Relaxed point defects in Rh2SnGe (P21)

Each is one defect in a periodic cell, named by the atoms that it adds and removes. Nearby atoms may have rearranged, and its site needn't be the most stable one. Unless it was free, the lattice is the bulk crystal's, which may come from another functional.

One interstitial He atom (Ge4HeRh8Sn4), relaxed in r2SCAN with the lattice free:
17
Lattice="5.0404 0.0444 -5.1924 5.1414 5.2576 0.0552 4.9602 -5.0771 -0.0348" pbc="T T T"
Ge 8.166 0.49 -5.162
Rh 9.487 3.778 -4.692
Rh 9.368 -1.909 -4.494
Ge 13.575 0.98 -4.491
He 8.296 1.971 -3.64
Rh 6.821 -0.593 -3.363
Rh 11.959 -0.559 -3.167
Sn 11.045 1.935 -3.203
Sn 5.772 1.776 -2.745
Sn 4.267 -1.105 -2.1
Sn 9.131 -0.522 -2.148
Rh 8.067 -2.948 -1.761
Rh 7.991 2.002 -1.336
Rh 5.664 -4.283 -0.734
Rh 5.51 0.535 -0.418
Ge 6.616 3.671 -0.432
Ge 6.698 -1.644 -0.205
